Relaxed crystal structures

Rb2GeSe3 (P-1), relaxed in r2SCAN:
{"group": "P-1", "cell": {"a": 10.075, "b": 7.183, "c": 7.781, "alpha": 64.79, "beta": 121.22, "gamma": 90.56}, "sites": [["Rb", "2i", 0.1309, 0.0882, 0.3285], ["Rb", "2i", 0.3158, 0.3317, 0.8717], ["Ge", "2i", 0.3153, 0.6276, 0.2598], ["Se", "2i", 0.0916, 0.6169, 0.2713], ["Se", "2i", 0.2768, 0.8205, 0.9057], ["Se", "2i", 0.4888, 0.27, 0.463]]}

Na2GeSe3 (P21/c), relaxed in r2SCAN:
{"group": "P2_1/c", "cell": {"a": 7.143, "b": 16.143, "c": 6.093, "beta": 113.74}, "sites": [["Na", "4e", 0.0601, 0.1679, 0.0245], ["Na", "4e", 0.282, 0.5258, 0.165], ["Ge", "4e", 0.4599, 0.1703, 0.6507], ["Se", "4e", 0.1147, 0.1454, 0.5512], ["Se", "4e", 0.3128, 0.5635, 0.6664], ["Se", "4e", 0.4621, 0.6917, 0.1942]]}
